Relaxed structures from a DFT study of Si substituting for Ti at the coincidence interface of C54 TiSi2(001) with Ta-terminated WC-type TaN(0001)

They can include metastable forms and reference structures, such as a clean host or a free molecule. Learned potentials proposed many of the starting structures, and made any amorphous part.

A slab (N57Si84Ta76Ti42), relaxed in r2SCAN with the first 59 atoms held:
259
Lattice="11.873 4.1324 0 2.3153 12.3972 0 0 0 34.83" pbc="T T F"
N 11.844 4.145 13.745
N 8.96 4.377 13.738
N 6.085 4.59 13.733
N 10.556 6.762 13.746
N 7.686 6.989 13.722
N 4.837 7.207 13.717
N 1.982 7.398 13.747
N 12.201 9.172 13.735
N 6.466 9.595 13.705
N 3.54 9.807 13.711
N 9.671 14.342 13.713
N 4.454 2.196 13.775
N 1.575 2.393 13.783
N 3.201 4.788 13.755
N 9.325 9.377 13.777
N 10.945 11.767 13.788
N 8.063 11.978 13.762
N 5.159 12.203 13.761
N 12.563 14.166 13.763
Ta 7.452 3.585 15.12
Ta 4.952 8.907 15.101
Ta 4.6 3.892 15.247
Ta 1.677 4.059 15.21
Ta 11.893 5.793 15.221
Ta 8.993 6.063 15.205
Ta 6.201 6.26 15.228
Ta 3.402 6.442 15.21
Ta 10.73 8.451 15.205
Ta 7.803 8.623 15.22
Ta 2.095 9.028 15.248
Ta 12.369 10.837 15.216
Ta 6.556 11.261 15.179
Ta 3.634 11.432 15.209
Ta 11.091 13.462 15.218
Ta 8.157 13.649 15.183
Ta 2.965 1.464 15.34
Ta 9.436 11.041 15.331
Ta 12.641 15.888 15.252
Si 10.111 5.504 17.448
Si 2.297 7.098 17.423
Si 11.968 9.564 17.449
Si 7.32 9.838 17.435
Si 5.025 10.939 17.399
Si 9.688 13.972 17.405
Si 5.088 2.686 17.46
Si 5.08 5.472 17.479
Si 7.348 7.04 17.46
Si 12.4 7.008 17.458
Ti 7.539 4.386 17.619
Ti 4.884 8.118 17.614
Si 2.646 9.87 17.597
Si 12.076 15.005 17.581
Ti 2.792 4.176 17.679
Ti 9.619 8.371 17.657
Ti 11.904 12.332 17.666
Ti 2.766 12.532 17.655
Ti 7.364 12.45 17.655
Si 2.771 1.491 17.88
Si 9.625 11.016 17.877
Ta 2.973 1.469 6.51
Ta 7.47 3.642 6.503
Ta 4.588 3.86 6.507
Ta 1.707 4.078 6.51
Ta 11.966 5.819 6.509
Ta 9.086 6.036 6.504
Ta 6.204 6.253 6.501
Ta 3.323 6.47 6.504
Ta 10.701 8.429 6.508
Ta 7.821 8.647 6.503
Ta 4.939 8.864 6.5
Ta 2.058 9.081 6.504
Ta 12.316 10.82 6.508
Ta 9.436 11.039 6.509
Ta 6.555 11.258 6.506
Ta 3.674 11.475 6.505
Ta 11.05 13.43 6.507
Ta 8.169 13.648 6.508
Ta 12.666 15.823 6.506
N 4.471 2.192 7.983
N 1.591 2.411 7.985
N 11.849 4.152 7.981
N 8.969 4.368 7.977
N 6.086 4.585 7.976
N 3.206 4.802 7.981
N 10.585 6.762 7.981
N 7.704 6.979 7.975
N 4.822 7.195 7.974
N 1.941 7.413 7.979
N 12.2 9.153 7.983
N 9.32 9.373 7.981
N 6.439 9.59 7.975
N 3.556 9.807 7.976
N 10.934 11.763 7.983
N 8.055 11.981 7.982
N 5.172 12.2 7.981
N 12.549 14.155 7.979
N 9.668 14.371 7.98
Ta 2.971 1.469 9.411
Ta 7.468 3.642 9.397
Ta 4.586 3.859 9.404
Ta 1.706 4.077 9.408
Ta 11.964 5.819 9.407
Ta 9.084 6.036 9.399
Ta 6.204 6.253 9.395
Ta 3.322 6.469 9.399
Ta 10.7 8.429 9.405
Ta 7.821 8.647 9.398
Ta 4.939 8.864 9.392
Ta 2.057 9.08 9.4
Ta 12.316 10.82 9.406
Ta 9.436 11.039 9.409
Ta 6.554 11.258 9.401
Ta 3.672 11.475 9.401
Ta 11.05 13.429 9.404
Ta 8.168 13.647 9.404
Ta 12.665 15.823 9.402
N 4.823 7.195 10.845
N 6.442 9.592 10.847
N 3.555 9.808 10.849
N 4.466 2.191 10.867
N 1.59 2.409 10.869
N 11.846 4.152 10.86
N 8.968 4.368 10.852
N 6.084 4.584 10.852
N 3.205 4.799 10.859
N 10.582 6.762 10.859
N 7.703 6.98 10.851
N 1.944 7.412 10.858
N 12.2 9.154 10.862
N 9.322 9.376 10.861
N 10.935 11.761 10.864
N 8.057 11.98 10.861
N 5.171 12.204 10.863
N 12.551 14.155 10.859
N 9.668 14.368 10.854
Ta 2.965 1.468 12.334
Ta 7.466 3.639 12.291
Ta 4.583 3.855 12.313
Ta 1.704 4.075 12.317
Ta 11.957 5.819 12.316
Ta 9.082 6.037 12.303
Ta 6.2 6.252 12.294
Ta 3.327 6.464 12.304
Ta 10.699 8.433 12.312
Ta 7.825 8.654 12.299
Ta 4.942 8.866 12.281
Ta 2.059 9.081 12.308
Ta 12.321 10.821 12.314
Ta 9.443 11.039 12.332
Ta 6.557 11.261 12.303
Ta 3.67 11.477 12.304
Ta 11.054 13.424 12.311
Ta 8.168 13.643 12.307
Ta 12.662 15.821 12.311
Ti 3.794 6.254 19.607
Ti 8.613 6.255 19.621
Si 8.684 3.508 19.714
Si 6.184 4.845 19.681
Si 10.968 4.838 19.725
Si 1.407 4.88 19.69
Si 11 7.624 19.679
Si 6.23 7.657 19.689
Si 3.729 8.995 19.703
Ti 6.156 10.378 19.697
Si 13.299 11.81 19.725
Ti 8.562 14.517 19.71
Ti 1.456 2.144 19.795
Si 3.913 3.47 19.77
Si 8.491 9.028 19.779
Ti 10.949 10.359 19.802
Si 3.855 11.779 19.791
Si 8.535 11.791 19.834
Si 6.188 13.1 19.831
Si 10.861 13.127 19.81
Ti 13.3 14.521 19.783
Si 6.277 3.526 21.844
Si 3.793 4.884 21.808
Si 8.551 4.875 21.84
Ti 6.208 6.244 21.829
Si 3.842 7.627 21.811
Si 8.62 7.626 21.843
Si 6.135 8.971 21.844
Si 1.448 0.725 21.891
Ti 3.864 2.12 21.908
Si 1.494 3.544 21.88
Ti 1.417 6.262 21.864
Ti 10.967 6.252 21.871
Si 10.9 8.955 21.892
Ti 3.787 10.365 21.879
Ti 8.544 10.378 21.926
Si 6.203 11.742 21.905
Si 10.955 11.784 21.909
Si 8.516 13.147 21.916
Si 13.254 13.124 21.894
Ti 10.929 14.535 21.904
Si 13.322 15.911 21.903
Ti 5.01 4.182 23.947
Si 2.667 5.577 23.932
Si 4.986 6.928 23.934
Si 0.293 1.423 24.01
Si 2.603 2.783 23.966
Si 7.37 2.837 23.991
Ti 9.763 4.195 24.009
Si 7.429 5.587 24.008
Si 9.725 6.938 24.021
Ti 2.643 8.324 23.98
Ti 7.382 8.319 23.976
Ti 12.147 8.324 24.009
Si 5.039 9.716 23.963
Si 9.797 9.669 24.014
Si 2.565 11.053 24.02
Ti 4.976 12.442 24.008
Ti 9.736 12.447 24.021
Si 7.352 11.077 24.068
Si 12.089 11.078 24.064
Si 7.383 13.824 24.052
Si 12.137 13.815 24.062
Ti 2.645 4.189 26.048
Si 2.682 1.444 26.121
Si 4.937 2.854 26.105
Si 5.053 5.571 26.062
Si 2.62 6.901 26.066
Si 12.119 6.928 26.12
Ti 4.984 8.301 26.069
Si 7.288 9.658 26.101
Si 9.821 11.014 26.098
Si 4.973 11.056 26.122
Si 9.657 13.893 26.064
Si 12.209 15.227 26.117
Ti 7.406 4.176 26.184
Si 9.77 5.573 26.176
Si 7.34 6.973 26.155
Ti 9.755 8.343 26.226
Si 2.664 9.65 26.167
Si 12.225 9.674 26.163
Ti 2.6 12.451 26.201
Ti 7.429 12.436 26.28
Ti 12.046 12.476 26.326
Si 10.902 14.732 28.041
Si 8.574 10.114 28.056
Ti 1.416 2.043 28.228
Ti 6.068 2.241 28.209
Si 6.157 5.052 28.172
Ti 3.84 6.18 28.197
Si 1.722 7.54 28.241
Si 11.086 7.515 28.241
Si 3.973 11.739 28.241
Si 9.626 12.451 28.187
Si 6.009 13.193 28.244
Si 3.717 3.505 28.258
Si 1.542 4.714 28.293
Si 10.683 4.867 28.312
Ti 8.563 6.412 28.252
Si 6.149 7.644 28.284
Si 3.854 8.866 28.286
Ti 6.077 10.283 28.275
Ti 11.131 10.357 28.304
Ti 13.432 14.551 28.302
Si 11.839 12.729 29.263

A slab (N57Si85Ta76Ti41), relaxed in r2SCAN with the first 59 atoms held:
259
Lattice="11.873 4.1324 0 2.3153 12.3972 0 0 0 34.83" pbc="T T F"
N 11.844 4.145 13.745
N 8.96 4.377 13.738
N 6.085 4.59 13.733
N 10.556 6.762 13.746
N 7.686 6.989 13.722
N 4.837 7.207 13.717
N 1.982 7.398 13.747
N 12.201 9.172 13.735
N 6.466 9.595 13.705
N 3.54 9.807 13.711
N 9.671 14.342 13.713
N 4.454 2.196 13.775
N 1.575 2.393 13.783
N 3.201 4.788 13.755
N 9.325 9.377 13.777
N 10.945 11.767 13.788
N 8.063 11.978 13.762
N 5.159 12.203 13.761
N 12.563 14.166 13.763
Ta 7.452 3.585 15.12
Ta 4.952 8.907 15.101
Ta 4.6 3.892 15.247
Ta 1.677 4.059 15.21
Ta 11.893 5.793 15.221
Ta 8.993 6.063 15.205
Ta 6.201 6.26 15.228
Ta 3.402 6.442 15.21
Ta 10.73 8.451 15.205
Ta 7.803 8.623 15.22
Ta 2.095 9.028 15.248
Ta 12.369 10.837 15.216
Ta 6.556 11.261 15.179
Ta 3.634 11.432 15.209
Ta 11.091 13.462 15.218
Ta 8.157 13.649 15.183
Ta 2.965 1.464 15.34
Ta 9.436 11.041 15.331
Ta 12.641 15.888 15.252
Si 10.111 5.504 17.448
Si 2.297 7.098 17.423
Si 11.968 9.564 17.449
Si 7.32 9.838 17.435
Si 5.025 10.939 17.399
Si 9.688 13.972 17.405
Si 5.088 2.686 17.46
Si 5.08 5.472 17.479
Si 7.348 7.04 17.46
Si 12.4 7.008 17.458
Ti 7.539 4.386 17.619
Ti 4.884 8.118 17.614
Si 2.646 9.87 17.597
Si 12.076 15.005 17.581
Ti 2.792 4.176 17.679
Ti 9.619 8.371 17.657
Ti 11.904 12.332 17.666
Ti 2.766 12.532 17.655
Ti 7.364 12.45 17.655
Si 2.771 1.491 17.88
Si 9.625 11.016 17.877
Ta 2.973 1.469 6.51
Ta 7.47 3.642 6.503
Ta 4.588 3.86 6.507
Ta 1.707 4.078 6.51
Ta 11.966 5.819 6.509
Ta 9.086 6.036 6.504
Ta 6.204 6.253 6.501
Ta 3.323 6.47 6.504
Ta 10.701 8.429 6.508
Ta 7.821 8.647 6.503
Ta 4.939 8.864 6.5
Ta 2.058 9.081 6.504
Ta 12.316 10.82 6.508
Ta 9.436 11.039 6.509
Ta 6.555 11.258 6.506
Ta 3.674 11.475 6.506
Ta 11.05 13.43 6.507
Ta 8.169 13.648 6.508
Ta 12.666 15.823 6.506
N 4.471 2.192 7.983
N 1.591 2.411 7.985
N 11.849 4.152 7.981
N 8.969 4.368 7.977
N 6.086 4.585 7.976
N 3.206 4.802 7.981
N 10.585 6.762 7.981
N 7.704 6.979 7.975
N 4.822 7.195 7.974
N 1.941 7.413 7.979
N 12.2 9.153 7.983
N 9.32 9.373 7.981
N 6.439 9.59 7.975
N 3.556 9.807 7.976
N 10.934 11.763 7.983
N 8.055 11.981 7.982
N 5.172 12.2 7.981
N 12.549 14.155 7.979
N 9.668 14.371 7.98
Ta 2.971 1.469 9.411
Ta 7.468 3.642 9.397
Ta 4.586 3.859 9.404
Ta 1.706 4.077 9.408
Ta 11.964 5.819 9.407
Ta 9.084 6.036 9.399
Ta 6.204 6.253 9.395
Ta 3.322 6.469 9.399
Ta 10.7 8.429 9.405
Ta 7.821 8.647 9.398
Ta 4.939 8.864 9.392
Ta 2.057 9.08 9.4
Ta 12.316 10.82 9.406
Ta 9.436 11.039 9.409
Ta 6.554 11.258 9.401
Ta 3.672 11.475 9.402
Ta 11.05 13.429 9.404
Ta 8.168 13.647 9.405
Ta 12.665 15.823 9.402
N 4.823 7.195 10.845
N 6.442 9.592 10.847
N 3.555 9.808 10.849
N 4.466 2.191 10.867
N 1.59 2.409 10.869
N 11.846 4.152 10.86
N 8.968 4.368 10.852
N 6.084 4.584 10.852
N 3.205 4.799 10.859
N 10.582 6.762 10.859
N 7.703 6.98 10.851
N 1.944 7.412 10.858
N 12.2 9.154 10.862
N 9.322 9.376 10.861
N 10.935 11.761 10.865
N 8.057 11.98 10.861
N 5.171 12.204 10.863
N 12.551 14.155 10.859
N 9.668 14.368 10.855
Ta 2.965 1.468 12.335
Ta 7.467 3.639 12.291
Ta 4.583 3.855 12.313
Ta 1.704 4.075 12.317
Ta 11.957 5.819 12.316
Ta 9.082 6.037 12.303
Ta 6.201 6.252 12.294
Ta 3.327 6.464 12.304
Ta 10.699 8.433 12.312
Ta 7.825 8.654 12.299
Ta 4.942 8.866 12.282
Ta 2.059 9.081 12.308
Ta 12.321 10.821 12.314
Ta 9.443 11.039 12.332
Ta 6.557 11.261 12.303
Ta 3.67 11.477 12.304
Ta 11.054 13.424 12.311
Ta 8.168 13.643 12.307
Ta 12.662 15.821 12.311
Ti 3.795 6.251 19.625
Ti 8.614 6.256 19.609
Si 8.684 3.511 19.699
Si 10.967 4.832 19.72
Si 1.407 4.876 19.69
Si 6.184 4.851 19.688
Si 10.999 7.623 19.668
Si 6.232 7.66 19.694
Si 3.725 8.991 19.717
Ti 6.155 10.38 19.705
Si 13.296 11.804 19.722
Ti 8.561 14.523 19.712
Ti 1.458 2.142 19.804
Si 3.917 3.48 19.791
Si 8.49 9.034 19.769
Ti 10.95 10.356 19.784
Si 3.853 11.773 19.804
Si 8.533 11.797 19.83
Si 6.187 13.108 19.839
Si 10.863 13.127 19.794
Ti 13.298 14.519 19.776
Si 8.551 4.878 21.813
Ti 6.192 6.253 21.842
Si 3.861 7.626 21.841
Si 8.602 7.627 21.821
Si 1.452 0.721 21.907
Ti 3.859 2.124 21.938
Si 1.507 3.548 21.887
Si 6.267 3.532 21.864
Si 3.784 4.881 21.853
Ti 10.979 6.248 21.851
Ti 1.442 6.251 21.858
Si 6.128 8.97 21.861
Si 10.903 8.956 21.863
Ti 3.793 10.361 21.908
Ti 8.533 10.383 21.915
Si 6.202 11.747 21.919
Si 10.945 11.777 21.875
Si 13.269 13.124 21.881
Si 8.504 13.153 21.909
Ti 10.919 14.542 21.873
Si 13.329 15.91 21.886
Si 9.733 6.918 23.939
Si 0.306 1.433 24.028
Si 2.608 2.846 24.023
Si 7.363 2.782 23.989
Ti 5.016 4.182 23.996
Ti 9.76 4.184 23.981
Si 2.683 5.591 24.032
Si 7.417 5.566 23.955
Si 4.962 6.919 24.041
Ti 2.631 8.321 23.984
Ti 7.394 8.315 23.986
Ti 12.127 8.321 23.987
Si 5.033 9.657 24.025
Si 9.797 9.71 23.958
Si 2.584 11.084 24.049
Si 12.103 11.07 23.963
Ti 4.979 12.445 24.021
Ti 9.748 12.462 23.996
Si 12.146 13.858 23.98
Si 7.327 11.076 24.075
Si 7.374 13.807 24.085
Ti 9.761 8.317 26.046
Si 2.591 1.489 26.069
Si 5.148 2.813 26.129
Ti 7.412 4.188 26.123
Si 5.169 5.532 26.149
Si 9.787 5.583 26.102
Si 7.331 6.9 26.115
Si 2.485 6.996 26.127
Si 12.068 6.974 26.104
Si 2.514 9.684 26.11
Si 12.187 9.721 26.098
Si 5.043 11.007 26.093
Si 9.744 11.04 26.088
Ti 12.104 12.444 26.097
Si 12.04 15.23 26.138
Ti 2.652 4.188 26.233
Si 7.456 9.66 26.151
Si 9.784 13.801 26.159
Ti 4.999 8.337 26.267
Ti 2.66 12.441 26.264
Ti 7.287 12.46 26.328
Si 3.795 6.257 27.916
Si 3.827 2.3 28.041
Si 3.779 10.12 28.073
Ti 1.317 2.2 28.213
Si 1.225 4.858 28.246
Si 10.797 4.924 28.216
Si 10.894 7.657 28.234
Ti 10.978 10.354 28.229
Si 4.831 12.425 28.217
Si 8.668 3.609 28.326
Ti 8.594 6.283 28.253
Si 6.512 7.708 28.288
Si 8.696 8.978 28.282
Ti 6.333 10.368 28.286
Si 8.816 11.648 28.255
Si 10.922 13.027 28.305
Ti 8.668 14.505 28.311
Ti 13.151 14.495 28.275
Si 13.086 11.938 28.465
Si 6.525 4.678 28.551
Si 7.06 12.697 29.282

A slab (N57Si84Ta76Ti42), relaxed in r2SCAN with the first 59 atoms held:
259
Lattice="11.873 4.1324 0 2.3153 12.3972 0 0 0 34.83" pbc="T T F"
N 11.844 4.145 13.745
N 8.96 4.377 13.738
N 6.085 4.59 13.733
N 10.556 6.762 13.746
N 7.686 6.989 13.722
N 4.837 7.207 13.717
N 1.982 7.398 13.747
N 12.201 9.172 13.735
N 6.466 9.595 13.705
N 3.54 9.807 13.711
N 9.671 14.342 13.713
N 4.454 2.196 13.775
N 1.575 2.393 13.783
N 3.201 4.788 13.755
N 9.325 9.377 13.777
N 10.945 11.767 13.788
N 8.063 11.978 13.762
N 5.159 12.203 13.761
N 12.563 14.166 13.763
Ta 7.452 3.585 15.12
Ta 4.952 8.907 15.101
Ta 4.6 3.892 15.247
Ta 1.677 4.059 15.21
Ta 11.893 5.793 15.221
Ta 8.993 6.063 15.205
Ta 6.201 6.26 15.228
Ta 3.402 6.442 15.21
Ta 10.73 8.451 15.205
Ta 7.803 8.623 15.22
Ta 2.095 9.028 15.248
Ta 12.369 10.837 15.216
Ta 6.556 11.261 15.179
Ta 3.634 11.432 15.209
Ta 11.091 13.462 15.218
Ta 8.157 13.649 15.183
Ta 2.965 1.464 15.34
Ta 9.436 11.041 15.331
Ta 12.641 15.888 15.252
Si 10.111 5.504 17.448
Si 2.297 7.098 17.423
Si 11.968 9.564 17.449
Si 7.32 9.838 17.435
Si 5.025 10.939 17.399
Si 9.688 13.972 17.405
Si 5.088 2.686 17.46
Si 5.08 5.472 17.479
Si 7.348 7.04 17.46
Si 12.4 7.008 17.458
Ti 7.539 4.386 17.619
Ti 4.884 8.118 17.614
Si 2.646 9.87 17.597
Si 12.076 15.005 17.581
Ti 2.792 4.176 17.679
Ti 9.619 8.371 17.657
Ti 11.904 12.332 17.666
Ti 2.766 12.532 17.655
Ti 7.364 12.45 17.655
Si 2.771 1.491 17.88
Si 9.625 11.016 17.877
Ta 2.973 1.469 6.51
Ta 7.47 3.642 6.503
Ta 4.588 3.86 6.507
Ta 1.707 4.078 6.51
Ta 11.966 5.819 6.509
Ta 9.086 6.036 6.504
Ta 6.204 6.253 6.501
Ta 3.323 6.47 6.504
Ta 10.701 8.429 6.508
Ta 7.821 8.647 6.503
Ta 4.939 8.864 6.5
Ta 2.058 9.081 6.504
Ta 12.316 10.82 6.508
Ta 9.436 11.039 6.509
Ta 6.555 11.258 6.506
Ta 3.674 11.475 6.506
Ta 11.05 13.43 6.507
Ta 8.169 13.648 6.508
Ta 12.666 15.823 6.506
N 4.471 2.192 7.983
N 1.591 2.411 7.985
N 11.849 4.152 7.981
N 8.969 4.368 7.977
N 6.086 4.585 7.976
N 3.206 4.802 7.981
N 10.585 6.762 7.981
N 7.704 6.979 7.975
N 4.822 7.195 7.974
N 1.941 7.413 7.979
N 12.2 9.153 7.983
N 9.32 9.373 7.981
N 6.439 9.59 7.975
N 3.556 9.807 7.976
N 10.934 11.763 7.983
N 8.055 11.981 7.982
N 5.172 12.2 7.981
N 12.549 14.155 7.98
N 9.668 14.371 7.98
Ta 2.971 1.469 9.411
Ta 7.468 3.642 9.397
Ta 4.586 3.859 9.404
Ta 1.706 4.077 9.408
Ta 11.964 5.819 9.407
Ta 9.084 6.036 9.399
Ta 6.204 6.253 9.395
Ta 3.322 6.469 9.399
Ta 10.7 8.429 9.405
Ta 7.821 8.647 9.398
Ta 4.939 8.864 9.392
Ta 2.058 9.08 9.4
Ta 12.316 10.82 9.406
Ta 9.436 11.039 9.409
Ta 6.554 11.258 9.401
Ta 3.672 11.475 9.402
Ta 11.05 13.429 9.404
Ta 8.168 13.647 9.404
Ta 12.665 15.823 9.402
N 4.823 7.195 10.845
N 6.442 9.592 10.847
N 3.555 9.808 10.849
N 4.466 2.191 10.867
N 1.59 2.409 10.869
N 11.846 4.152 10.86
N 8.968 4.368 10.852
N 6.084 4.584 10.852
N 3.205 4.799 10.859
N 10.582 6.762 10.859
N 7.703 6.98 10.851
N 1.944 7.412 10.858
N 12.2 9.154 10.862
N 9.322 9.376 10.861
N 10.935 11.761 10.865
N 8.057 11.98 10.861
N 5.171 12.204 10.863
N 12.551 14.155 10.859
N 9.668 14.368 10.855
Ta 2.965 1.468 12.335
Ta 7.467 3.639 12.291
Ta 4.583 3.856 12.313
Ta 1.704 4.075 12.317
Ta 11.957 5.819 12.316
Ta 9.082 6.037 12.303
Ta 6.201 6.252 12.294
Ta 3.327 6.464 12.304
Ta 10.699 8.433 12.312
Ta 7.825 8.654 12.299
Ta 4.942 8.866 12.281
Ta 2.059 9.081 12.308
Ta 12.321 10.821 12.314
Ta 9.443 11.039 12.332
Ta 6.557 11.261 12.303
Ta 3.67 11.477 12.304
Ta 11.054 13.424 12.311
Ta 8.168 13.643 12.307
Ta 12.662 15.821 12.311
Ti 3.793 6.25 19.624
Ti 8.612 6.254 19.61
Si 8.683 3.511 19.704
Si 6.182 4.849 19.69
Si 10.966 4.832 19.719
Si 1.405 4.876 19.689
Si 10.998 7.621 19.668
Si 6.231 7.657 19.694
Si 3.725 8.991 19.711
Ti 6.156 10.38 19.702
Si 13.294 11.803 19.721
Ti 8.562 14.523 19.717
Ti 1.457 2.14 19.802
Si 3.914 3.478 19.79
Si 8.489 9.032 19.768
Ti 10.948 10.356 19.787
Si 3.852 11.775 19.799
Si 8.536 11.798 19.831
Si 6.188 13.107 19.837
Si 10.864 13.125 19.801
Ti 13.297 14.517 19.776
Si 8.548 4.879 21.82
Ti 6.194 6.25 21.848
Si 3.855 7.625 21.838
Si 8.602 7.624 21.82
Si 1.45 0.718 21.903
Ti 3.859 2.119 21.932
Si 1.505 3.545 21.881
Si 6.266 3.531 21.875
Si 3.786 4.879 21.854
Ti 1.439 6.25 21.858
Ti 10.979 6.246 21.851
Si 6.125 8.972 21.852
Si 10.903 8.954 21.862
Ti 3.79 10.364 21.894
Ti 8.53 10.382 21.914
Si 6.203 11.75 21.916
Si 10.942 11.774 21.882
Si 13.272 13.12 21.877
Si 8.501 13.151 21.918
Ti 10.914 14.544 21.882
Si 13.325 15.909 21.886
Si 9.727 6.911 23.936
Si 0.304 1.43 24.032
Si 2.607 2.835 24.006
Si 7.355 2.789 24.017
Ti 5.006 4.191 24.003
Ti 9.764 4.181 23.983
Si 2.67 5.583 24.024
Si 7.411 5.556 23.979
Si 4.966 6.936 24.008
Ti 2.626 8.314 23.986
Ti 7.39 8.321 23.973
Ti 12.126 8.31 23.982
Si 5.031 9.671 24
Si 9.794 9.704 23.955
Si 2.589 11.08 24.042
Si 12.105 11.06 23.97
Ti 4.979 12.444 24.018
Ti 9.746 12.462 24.009
Si 12.145 13.847 23.97
Si 7.327 11.078 24.08
Si 7.376 13.818 24.085
Ti 9.76 8.309 26.047
Si 2.578 1.49 26.07
Si 5.134 2.841 26.126
Si 9.797 5.57 26.097
Si 7.349 6.929 26.092
Si 12.052 6.97 26.114
Si 2.528 9.67 26.092
Si 12.159 9.699 26.092
Si 5.062 11.013 26.092
Si 9.736 11.024 26.09
Ti 12.1 12.44 26.086
Si 12.089 15.197 26.11
Ti 2.645 4.173 26.196
Ti 7.4 4.192 26.188
Si 5.013 5.576 26.17
Si 2.586 6.976 26.164
Ti 4.993 8.344 26.215
Si 7.468 9.66 26.152
Si 9.78 13.788 26.183
Ti 2.666 12.433 26.262
Ti 7.288 12.473 26.337
Si 3.822 2.329 28.039
Si 3.811 10.104 28.054
Ti 1.304 2.241 28.222
Si 8.765 3.475 28.23
Si 10.804 4.924 28.227
Si 1.418 5.063 28.192
Ti 8.523 6.166 28.203
Si 6.337 7.521 28.225
Ti 10.954 10.302 28.223
Si 4.852 12.443 28.192
Si 5.932 4.869 28.305
Ti 3.816 6.416 28.254
Si 10.813 7.622 28.265
Si 8.651 8.837 28.29
Ti 6.369 10.353 28.293
Si 8.835 11.667 28.259
Si 13.276 11.778 28.291
Si 10.961 13.001 28.298
Ti 13.187 14.417 28.269
Ti 8.667 14.551 28.311
Si 7.069 12.725 29.262
